Relaxed structures from a DFT study of interstitial H near the interface of Si3N4 on Si(001)

They can include metastable forms and reference structures, such as a clean host or a free molecule. Learned potentials proposed many of the starting structures, and made any amorphous part.

A periodic cell (H19N72Si163, net moment 1 μB), relaxed in r2SCAN:
254
Lattice="11.5491 0 0 0 11.5491 0 0.5542 0.4135 28.1478" pbc="T T T"
N 6.864 3.525 0.027
Si 6.564 8.943 0.041
N 11.405 5.023 0.094
N 6.557 10.631 0.126
H 0.111 5.987 0.274
N 4.04 3.927 0.466
N 4.157 0.215 0.574
Si 9.715 0.453 0.795
Si 9.924 4.553 0.978
Si 9.718 8.464 0.969
Si 2.482 3.453 1.145
Si 5.644 3.79 1.213
Si 2.549 11.511 1.239
Si 2.814 7.717 1.323
Si 5.643 11.404 1.414
Si 5.21 7.825 1.539
Si 9.966 2.361 2.213
Si 2.126 5.657 2.341
Si 9.768 6.389 2.371
Si 5.888 5.803 2.502
Si 9.631 10.201 2.482
Si 5.997 1.905 2.573
Si 2.161 9.626 2.579
Si 2.267 1.797 2.705
Si 5.704 9.662 2.935
Si 8.038 2.158 3.724
Si 0.181 6.053 3.693
Si 0.197 2.131 3.782
Si 7.874 6.049 3.768
Si 0.096 9.872 3.77
Si 3.971 5.76 3.88
Si 7.819 9.848 3.946
Si 4.151 1.907 4.048
Si 3.825 9.71 4.236
Si 0.172 4.101 5.085
Si 7.931 4.078 5.114
Si 0.165 0.211 5.196
Si 7.892 0.267 5.225
Si 0.172 7.912 5.15
Si 7.852 7.889 5.232
Si 4.063 3.91 5.279
Si 3.945 7.666 5.339
Si 4.002 0.105 5.498
Si 2.066 3.991 6.499
Si 9.83 4.059 6.514
Si 9.803 7.866 6.549
Si 9.807 0.18 6.601
Si 6.023 4.029 6.56
Si 2.013 7.807 6.637
Si 5.938 7.841 6.598
Si 2.009 0.178 6.694
Si 6.012 0.185 6.685
Si 9.81 2.153 7.916
Si 9.8 5.96 7.926
Si 2.036 2.147 7.968
Si 5.977 2.146 7.981
Si 5.993 5.937 7.954
Si 2.066 9.741 7.981
Si 5.973 9.757 7.977
Si 9.805 9.772 7.953
Si 2.077 5.779 8.055
H 2.034 4.477 9.025
Si 4.005 2.174 9.288
Si 7.909 2.154 9.318
Si 11.686 2.175 9.343
Si 7.895 5.948 9.323
Si 4.073 5.985 9.311
Si 7.884 9.742 9.343
Si 4.02 9.787 9.308
Si 11.658 5.973 9.361
Si 11.713 9.763 9.356
Si 4.015 0.203 10.59
Si 7.891 0.188 10.605
Si 11.716 0.198 10.622
Si 4.016 4.087 10.685
Si 7.881 4.065 10.724
Si 11.697 4.085 10.746
Si 7.874 7.824 10.745
Si 4.028 7.871 10.711
Si 11.72 7.851 10.761
Si 5.947 0.229 11.922
Si 2.103 0.217 11.955
Si 9.799 11.679 11.967
Si 2.11 4.099 12.085
Si 5.919 4.082 12.056
Si 9.791 4.071 12.106
Si 2.122 7.84 12.124
Si 5.926 7.837 12.114
Si 9.792 7.792 12.122
Si 2.145 2.119 13.346
Si 5.886 2.125 13.322
Si 9.802 2.059 13.277
Si 2.075 9.867 13.33
Si 5.979 9.88 13.284
Si 9.796 9.769 13.361
Si 2.141 5.938 13.604
Si 5.885 5.915 13.567
Si 9.8 5.921 13.602
Si 7.853 2.016 14.54
Si 11.73 2.029 14.594
Si 4.046 10.028 14.575
Si 7.863 9.747 14.685
Si 11.71 9.784 14.717
Si 4.023 2.198 14.79
Si 7.811 5.851 14.93
Si 11.764 5.93 14.991
Si 4.026 5.932 15.118
Si 7.852 11.721 15.937
Si 4.121 8.226 15.977
Si 11.646 11.731 16.024
Si 4.013 0.286 16.128
Si 7.871 3.744 16.081
Si 11.722 3.795 16.099
Si 7.772 7.873 16.153
Si 11.841 7.983 16.249
Si 3.998 3.809 16.573
H 9.615 9.793 17.14
Si 9.688 0.682 17.291
Si 9.802 3.156 17.284
Si 9.743 8.303 17.312
Si 2.361 8.682 17.402
Si 6.028 11.703 17.393
Si 1.994 11.79 17.404
Si 5.907 8.535 17.471
Si 6.175 3.221 17.645
Si 1.813 3.312 17.734
N 6.068 10.136 18.191
N 2.112 10.249 18.265
N 1.632 1.643 18.485
N 6.282 1.554 18.457
N 2.774 7.436 18.554
N 5.66 7.377 18.745
H 6.383 6.665 18.801
N 9.814 4.001 18.874
N 6.657 4.338 18.946
N 1.345 4.529 18.942
H 11.587 7.182 18.909
H 6.801 10.101 18.91
N 4.026 5.101 19.44
Si 4.184 6.834 19.412
N 11.134 9.892 19.448
Si 9.931 11.157 19.408
Si 1.358 7.334 19.548
Si 9.825 8.715 19.618
Si 8.235 4.068 19.67
Si 11.34 4.251 19.76
Si 1.247 10.15 19.797
Si 0.788 1.369 20.054
N 8.751 10.078 20.127
N 10.675 0.871 20.234
Si 6.425 1.686 20.216
Si 5.379 4.303 20.191
Si 2.478 4.894 20.267
H 10.054 1.654 20.409
N 7.835 2.618 20.611
N 1.637 8.734 20.557
N 5.115 2.706 20.702
N 0.514 2.928 20.658
N 1.753 6.333 20.824
N 1.597 11.536 20.812
H 4.01 10.252 20.872
N 9.302 7.759 20.988
H 6.134 8.66 21.04
N 8.401 5.047 21.086
N 4.165 7.174 21.189
N 10.96 5.068 21.271
N 6.001 0.56 21.504
Si 2.587 7.726 21.535
H 6.526 5.796 21.608
Si 8.355 9.214 21.602
N 5.791 5.103 21.67
Si 9.604 6.149 21.683
N 6.628 9.215 21.739
N 3.099 4.374 21.816
N 3.996 10.393 21.884
Si 11.257 3.486 22.045
Si 8.308 3.586 21.992
Si 4.894 1.794 22.156
Si 4.294 5.704 22.216
Si 2.661 11.472 22.231
Si 5.708 10.57 22.291
N 3.18 1.573 22.363
N 9.793 2.774 22.38
H 11.602 8.761 22.489
Si 2.513 3.105 22.836
H 11.031 11.566 22.8
N 11.315 7.968 23.051
N 2.419 8.075 23.121
N 0.829 3.037 23.217
N 8.972 9.535 23.233
N 9.295 6.413 23.418
N 7.998 3.803 23.705
N 5.448 2.029 23.816
Si 9.825 8.079 23.831
N 2.106 10.835 23.809
N 10.899 11.518 23.81
N 8.229 0.939 23.856
Si 9.112 2.409 23.901
N 4.224 5.943 23.92
Si 1.111 7.426 23.936
N 6.058 10.818 24.002
N 1.363 5.783 24.093
H 4.443 7.917 24.241
Si 9.235 11.076 24.178
Si 2.677 9.244 24.322
Si 6.595 0.877 24.443
N 3.088 3.524 24.377
H 0.6 5.269 24.524
Si 8.396 5.321 24.477
Si 2.83 5.198 24.747
N 4.31 8.816 24.694
Si 11.99 2.738 24.84
Si 0.806 11.534 24.774
N 7.047 6.294 24.886
Si 5.5 5.633 25.02
N 10.283 2.505 25.071
Si 4.472 2.789 25.069
N 1.413 8.428 25.332
Si 5.565 9.764 25.286
N 1.299 1.48 25.534
N 10.104 8.39 25.556
N 5.245 4.131 25.794
N 11.951 4.078 25.903
N 8.815 10.831 25.855
N 9.118 4.879 26.01
N 11.893 10.709 26.146
N 6.581 1.001 26.188
Si 10.31 3.717 26.249
N 3.93 1.724 26.314
N 6.989 8.833 26.281
Si 11.669 9.03 26.264
Si 6.774 7.069 26.444
Si 8.825 9.219 26.354
N 2.818 5.332 26.489
N 4.754 10.572 26.521
N 5.199 6.512 26.573
Si 2.311 1.71 26.94
Si 5.041 0.626 27
H 4.043 10.029 26.993
Si 8.005 11.931 27.032
Si 4.446 5.056 27.072
Si 1.42 4.569 27.16
H 10.262 3.25 27.632
Si 8.587 5.077 27.679
N 7.796 6.578 27.689
Si 12.001 11.071 27.825
N 9.036 1.323 27.899
N 2.06 3.174 27.938
H 2.983 8.317 28.042
N 11.607 9.242 28.03
N 2.041 11.875 27.995
H 7.757 2.97 28.117
H 8.391 7.307 28.072
N 8.846 8.996 28.064

A periodic cell (H19N72Si163, charge +1), relaxed in r2SCAN:
254
Lattice="11.5491 0 0 0 11.5491 0 0.5542 0.4135 28.1478" pbc="T T T"
N 6.862 3.527 0.028
Si 6.562 8.949 0.028
N 11.405 5.025 0.095
N 6.564 10.637 0.123
H 0.09 5.999 0.246
N 4.037 3.933 0.465
N 4.16 0.224 0.57
Si 9.709 0.461 0.779
Si 9.919 4.556 0.967
Si 9.714 8.472 0.961
Si 2.48 3.454 1.137
Si 5.639 3.795 1.207
Si 2.554 11.516 1.23
Si 2.812 7.722 1.315
Si 5.648 11.411 1.406
Si 5.209 7.834 1.533
Si 9.958 2.366 2.2
Si 2.119 5.66 2.327
Si 9.758 6.391 2.361
Si 5.882 5.808 2.496
Si 9.614 10.216 2.464
Si 5.991 1.914 2.572
Si 2.164 9.633 2.568
Si 2.268 1.802 2.7
Si 5.711 9.673 2.923
Si 8.035 2.159 3.717
Si 0.174 6.054 3.676
Si 0.084 9.904 3.73
Si 0.19 2.131 3.763
Si 7.867 6.05 3.763
Si 3.959 5.772 3.87
Si 7.819 9.849 3.945
Si 4.146 1.926 4.052
Si 3.838 9.73 4.218
Si 0.148 4.095 5.068
Si 7.924 4.078 5.106
Si 0.12 7.948 5.084
Si 0.159 0.221 5.186
Si 7.892 0.269 5.219
Si 7.84 7.885 5.232
Si 4.052 3.935 5.287
Si 3.944 7.686 5.312
Si 4.005 0.118 5.492
Si 2.037 3.966 6.502
Si 9.821 4.051 6.51
Si 1.973 7.907 6.536
Si 9.799 7.87 6.543
Si 9.806 0.178 6.595
Si 6.021 4.017 6.56
Si 5.923 7.847 6.602
Si 2.01 0.196 6.681
Si 6.014 0.183 6.68
Si 1.744 5.928 7.737
Si 9.809 2.147 7.913
Si 6.069 5.93 7.941
Si 9.825 5.952 7.918
Si 9.803 9.771 7.949
Si 2.03 2.14 7.991
Si 5.986 2.139 7.981
Si 2.057 9.767 7.981
Si 5.981 9.759 7.977
H 3.182 6.105 8.413
Si 4.012 2.141 9.281
Si 7.915 2.147 9.321
Si 7.943 5.951 9.338
Si 7.89 9.742 9.345
Si 4.025 9.778 9.296
Si 11.679 2.143 9.351
Si 11.675 5.933 9.388
Si 11.71 9.751 9.354
Si 4.328 5.957 9.509
Si 4.015 0.182 10.601
Si 7.896 0.184 10.609
Si 11.716 0.175 10.635
Si 4.004 4.008 10.729
Si 7.896 4.059 10.724
Si 11.721 4.04 10.757
Si 7.892 7.83 10.753
Si 11.738 7.839 10.762
Si 4.044 7.907 10.764
Si 5.954 0.224 11.925
Si 2.105 0.204 11.963
Si 9.8 11.671 11.976
Si 2.106 4.082 12.124
Si 5.941 4.08 12.071
Si 9.805 4.068 12.11
Si 2.123 7.828 12.147
Si 5.957 7.843 12.144
Si 9.81 7.787 12.128
Si 5.891 2.116 13.33
Si 9.814 2.054 13.278
Si 2.081 9.861 13.344
Si 5.994 9.889 13.303
Si 2.152 2.096 13.367
Si 9.806 9.763 13.369
Si 2.149 5.932 13.626
Si 5.889 5.914 13.582
Si 9.811 5.918 13.607
Si 7.864 2.016 14.541
Si 11.733 2.021 14.605
Si 4.054 10.023 14.586
Si 7.878 9.742 14.697
Si 11.715 9.78 14.728
Si 4.032 2.194 14.803
Si 7.821 5.844 14.936
Si 11.767 5.926 15.004
Si 4.035 5.925 15.137
Si 7.862 11.72 15.939
Si 4.129 8.223 15.987
Si 11.649 11.726 16.034
Si 4.021 0.281 16.138
Si 7.877 3.739 16.084
Si 11.728 3.79 16.105
Si 7.779 7.866 16.159
Si 11.847 7.981 16.259
Si 4.005 3.805 16.587
H 9.62 9.79 17.13
Si 9.692 0.681 17.299
Si 9.807 3.154 17.29
Si 9.748 8.303 17.318
Si 2.366 8.682 17.408
Si 6.038 11.7 17.398
Si 1.999 11.788 17.412
Si 5.916 8.53 17.479
Si 6.183 3.216 17.651
Si 1.817 3.308 17.742
N 6.083 10.133 18.19
N 2.115 10.248 18.267
N 1.635 1.641 18.488
N 6.291 1.551 18.457
N 2.777 7.433 18.554
N 5.664 7.374 18.747
H 6.393 6.668 18.817
N 9.817 4.001 18.873
N 6.661 4.337 18.944
N 1.348 4.528 18.941
H 11.591 7.178 18.906
H 6.81 10.097 18.917
N 4.029 5.098 19.436
Si 4.187 6.831 19.415
N 11.136 9.891 19.447
Si 9.932 11.156 19.416
Si 1.361 7.33 19.549
Si 9.827 8.715 19.623
Si 8.238 4.068 19.672
Si 11.343 4.251 19.761
Si 1.249 10.149 19.802
Si 0.79 1.368 20.059
N 8.751 10.078 20.128
N 10.676 0.872 20.237
Si 6.43 1.684 20.22
Si 5.381 4.301 20.19
Si 2.482 4.891 20.268
H 10.055 1.653 20.42
N 7.838 2.618 20.611
N 1.64 8.731 20.555
N 5.117 2.703 20.697
N 0.516 2.928 20.658
N 1.756 6.33 20.824
N 1.597 11.535 20.813
H 4.01 10.253 20.871
N 9.301 7.759 20.988
H 6.129 8.65 21.049
N 8.403 5.048 21.086
N 4.168 7.172 21.188
N 10.962 5.069 21.27
N 6.002 0.559 21.503
Si 2.59 7.725 21.536
H 6.53 5.793 21.607
Si 8.352 9.212 21.604
N 5.793 5.101 21.668
Si 9.605 6.149 21.683
N 6.627 9.213 21.738
N 3.104 4.371 21.814
N 3.996 10.393 21.883
Si 11.258 3.488 22.046
Si 8.309 3.588 21.993
Si 4.894 1.794 22.153
Si 4.297 5.702 22.215
Si 2.663 11.471 22.233
Si 5.708 10.569 22.289
N 3.18 1.573 22.361
N 9.794 2.776 22.38
H 11.602 8.767 22.491
Si 2.514 3.104 22.835
H 11.033 11.567 22.798
N 11.315 7.97 23.048
N 2.42 8.076 23.12
N 0.83 3.037 23.216
N 8.971 9.535 23.233
N 9.297 6.413 23.418
N 7.998 3.804 23.705
N 5.448 2.032 23.812
Si 9.825 8.08 23.829
N 2.107 10.836 23.809
N 10.899 11.52 23.808
N 8.229 0.94 23.853
Si 9.112 2.41 23.901
N 4.225 5.944 23.919
Si 1.111 7.427 23.933
N 6.058 10.82 24
N 1.363 5.784 24.087
H 4.443 7.919 24.242
Si 9.236 11.078 24.174
Si 2.676 9.244 24.321
Si 6.594 0.879 24.437
N 3.087 3.525 24.376
H 0.598 5.269 24.513
Si 8.396 5.323 24.474
Si 2.829 5.2 24.743
N 4.309 8.818 24.696
Si 11.989 2.74 24.837
Si 0.806 11.536 24.771
N 7.048 6.298 24.885
Si 5.501 5.635 25.018
N 10.282 2.506 25.072
Si 4.473 2.793 25.065
N 1.412 8.428 25.33
Si 5.564 9.768 25.283
N 1.297 1.482 25.533
N 10.104 8.391 25.554
N 5.245 4.134 25.793
N 11.95 4.082 25.899
N 8.817 10.835 25.853
N 9.116 4.881 26.009
N 11.894 10.71 26.144
N 6.58 1.004 26.183
Si 10.31 3.72 26.246
N 3.929 1.728 26.312
N 6.989 8.837 26.281
Si 11.669 9.031 26.26
Si 8.827 9.222 26.348
Si 6.772 7.072 26.441
N 2.816 5.335 26.486
N 4.758 10.573 26.525
N 5.197 6.516 26.571
Si 2.31 1.714 26.934
Si 5.041 0.631 26.993
H 4.035 10.037 26.983
Si 8.005 11.936 27.021
Si 4.444 5.06 27.067
Si 1.418 4.573 27.155
H 10.271 3.262 27.633
Si 8.582 5.08 27.673
N 7.79 6.58 27.693
Si 12.002 11.073 27.819
N 9.032 1.337 27.888
N 2.057 3.178 27.937
H 2.981 8.32 28.034
N 11.607 9.245 28.03
N 2.04 11.881 27.994
H 7.754 2.972 28.114
H 8.392 7.309 28.067
N 8.844 8.997 28.059

A periodic cell (H19N72Si163, net moment 1 μB), relaxed in r2SCAN:
254
Lattice="11.5491 0 0 0 11.5491 0 0.5542 0.4135 28.1478" pbc="T T T"
N 6.859 3.53 0.026
Si 6.562 8.948 0.039
N 11.4 5.027 0.09
N 6.557 10.637 0.119
H 0.107 5.99 0.272
N 4.037 3.934 0.465
N 4.157 0.221 0.571
Si 9.711 0.457 0.795
Si 9.921 4.557 0.976
Si 9.716 8.468 0.969
Si 2.479 3.459 1.144
Si 5.64 3.797 1.212
Si 2.548 11.518 1.236
Si 2.813 7.724 1.324
Si 5.646 11.413 1.409
Si 5.21 7.832 1.541
Si 9.963 2.368 2.214
Si 2.123 5.663 2.341
Si 9.765 6.389 2.374
Si 5.884 5.808 2.506
Si 9.627 10.205 2.48
Si 5.992 1.915 2.573
Si 2.162 9.636 2.574
Si 2.265 1.804 2.704
Si 5.716 9.677 2.925
Si 8.033 2.163 3.723
Si 0.181 6.055 3.698
Si 0.195 2.144 3.784
Si 7.87 6.05 3.772
Si 0.095 9.885 3.762
Si 3.965 5.771 3.884
Si 7.822 9.845 3.952
Si 4.146 1.927 4.051
Si 3.84 9.734 4.216
Si 0.171 4.105 5.103
Si 7.922 4.079 5.118
Si 0.157 7.928 5.135
Si 0.164 0.222 5.193
Si 7.895 0.269 5.221
Si 7.845 7.883 5.245
Si 4.046 3.924 5.294
Si 3.948 7.7 5.314
Si 4.006 0.121 5.491
Si 2.057 4.019 6.543
Si 9.82 4.059 6.517
Si 9.809 0.179 6.599
Si 6.011 4.034 6.567
Si 5.92 7.834 6.609
Si 2.015 7.857 6.597
Si 9.802 7.859 6.553
Si 2.014 0.201 6.686
Si 6.016 0.185 6.678
Si 9.812 2.15 7.915
Si 2.019 5.93 7.913
Si 9.792 5.949 7.937
Si 5.982 2.143 7.977
Si 2.038 2.153 7.984
Si 5.948 5.929 7.971
Si 2.067 9.768 7.975
Si 5.977 9.759 7.972
Si 9.807 9.769 7.95
Si 4.014 2.142 9.286
Si 7.912 2.15 9.317
Si 11.687 2.151 9.349
Si 7.869 5.948 9.318
Si 11.701 5.932 9.325
Si 7.888 9.74 9.341
Si 4.026 9.791 9.298
Si 3.901 5.961 9.36
Si 11.717 9.747 9.352
H 2.576 6 10.363
Si 4.016 0.188 10.602
Si 7.894 0.184 10.604
Si 11.718 0.176 10.627
Si 4.023 4.024 10.702
Si 7.893 4.065 10.717
Si 11.731 4.062 10.737
Si 7.884 7.821 10.742
Si 11.741 7.818 10.741
Si 4.04 7.899 10.724
Si 5.953 0.225 11.924
Si 2.102 0.206 11.964
Si 9.801 11.672 11.968
Si 2.125 4.068 12.101
Si 5.937 4.08 12.053
Si 9.813 4.072 12.089
Si 2.131 7.849 12.126
Si 5.942 7.838 12.113
Si 9.811 7.784 12.106
Si 5.887 2.123 13.322
Si 9.81 2.06 13.267
Si 2.069 9.864 13.344
Si 5.981 9.879 13.288
Si 2.142 2.099 13.365
Si 9.8 9.758 13.355
Si 2.154 5.933 13.594
Si 5.888 5.914 13.563
Si 9.812 5.919 13.592
Si 7.86 2.019 14.533
Si 11.726 2.018 14.602
Si 4.046 10.025 14.579
Si 7.869 9.74 14.683
Si 11.705 9.784 14.724
Si 4.026 2.191 14.796
Si 7.819 5.847 14.92
Si 11.774 5.926 14.983
Si 4.03 5.928 15.117
Si 7.856 11.72 15.929
Si 4.125 8.222 15.978
Si 11.638 11.725 16.033
Si 4.017 0.28 16.133
Si 7.873 3.743 16.077
Si 11.724 3.793 16.098
Si 7.775 7.866 16.15
Si 11.844 7.978 16.247
Si 4.001 3.806 16.574
H 9.617 9.787 17.136
Si 9.683 0.683 17.295
Si 9.803 3.157 17.284
Si 9.745 8.299 17.311
Si 2.361 8.68 17.401
Si 6.033 11.7 17.391
Si 1.993 11.788 17.405
Si 5.912 8.53 17.47
Si 6.178 3.219 17.643
Si 1.814 3.31 17.734
N 6.08 10.133 18.186
N 2.112 10.247 18.264
N 1.631 1.641 18.485
N 6.287 1.551 18.455
N 2.774 7.435 18.554
N 5.662 7.377 18.747
H 6.386 6.665 18.806
N 9.814 4.002 18.872
N 6.658 4.337 18.944
N 1.345 4.528 18.94
H 11.588 7.181 18.907
H 6.814 10.096 18.905
N 4.027 5.101 19.438
Si 4.185 6.835 19.412
N 11.132 9.891 19.447
Si 9.928 11.156 19.409
Si 1.358 7.333 19.546
Si 9.823 8.713 19.617
Si 8.235 4.068 19.669
Si 11.34 4.251 19.758
Si 1.246 10.149 19.796
Si 0.787 1.367 20.053
N 8.748 10.076 20.126
N 10.673 0.87 20.234
Si 6.425 1.685 20.215
Si 5.379 4.303 20.188
Si 2.479 4.894 20.265
H 10.052 1.653 20.409
N 7.834 2.618 20.611
N 1.636 8.733 20.556
N 5.114 2.705 20.698
N 0.511 2.927 20.656
N 1.753 6.332 20.822
N 1.595 11.535 20.811
H 4.008 10.254 20.87
N 9.3 7.758 20.987
H 6.132 8.661 21.038
N 8.4 5.047 21.085
N 4.164 7.174 21.188
N 10.96 5.068 21.269
N 5.999 0.56 21.502
Si 2.586 7.726 21.534
H 6.526 5.795 21.606
Si 8.353 9.213 21.602
N 5.79 5.102 21.667
Si 9.603 6.149 21.682
N 6.626 9.215 21.738
N 3.099 4.373 21.813
N 3.994 10.394 21.882
Si 11.256 3.487 22.043
Si 8.306 3.587 21.991
Si 4.893 1.795 22.152
Si 4.293 5.703 22.214
Si 2.659 11.472 22.231
Si 5.707 10.57 22.289
N 3.178 1.574 22.361
N 9.791 2.775 22.379
H 11.599 8.764 22.489
Si 2.512 3.105 22.834
H 11.03 11.567 22.799
N 11.313 7.97 23.05
N 2.417 8.077 23.12
N 0.827 3.038 23.215
N 8.97 9.536 23.232
N 9.294 6.413 23.418
N 7.996 3.804 23.704
N 5.446 2.032 23.812
Si 9.823 8.081 23.831
N 2.105 10.837 23.808
N 10.898 11.519 23.809
N 8.227 0.94 23.854
Si 9.111 2.41 23.9
N 4.223 5.944 23.918
Si 1.109 7.428 23.935
N 6.057 10.82 24
N 1.361 5.785 24.089
H 4.442 7.92 24.239
Si 9.233 11.077 24.176
Si 2.675 9.245 24.321
Si 6.593 0.879 24.44
N 3.086 3.526 24.375
H 0.598 5.27 24.519
Si 8.394 5.322 24.476
Si 2.828 5.2 24.745
N 4.308 8.819 24.693
Si 11.989 2.74 24.838
Si 0.804 11.536 24.773
N 7.046 6.297 24.885
Si 5.498 5.636 25.019
N 10.281 2.507 25.07
Si 4.471 2.792 25.067
N 1.41 8.43 25.33
Si 5.564 9.767 25.285
N 1.297 1.483 25.532
N 10.102 8.392 25.555
N 5.242 4.134 25.792
N 11.949 4.082 25.9
N 8.814 10.834 25.853
N 9.116 4.88 26.009
N 11.892 10.711 26.146
N 6.58 1.006 26.184
Si 10.309 3.719 26.248
N 3.928 1.727 26.312
N 6.987 8.837 26.279
Si 11.667 9.033 26.263
Si 6.772 7.073 26.442
Si 8.823 9.222 26.353
N 2.815 5.336 26.486
N 4.753 10.576 26.519
N 5.196 6.515 26.57
Si 2.309 1.714 26.938
Si 5.04 0.63 26.997
H 4.043 10.033 26.993
Si 8.005 11.936 27.027
Si 4.443 5.06 27.07
Si 1.417 4.573 27.158
H 10.265 3.255 27.632
Si 8.585 5.081 27.678
N 7.794 6.581 27.688
Si 12 11.074 27.825
N 9.036 1.328 27.895
N 2.058 3.179 27.936
H 2.986 8.323 28.041
N 11.605 9.245 28.03
N 2.039 11.881 27.993
H 7.752 2.975 28.117
H 8.389 7.31 28.072
N 8.844 9 28.063
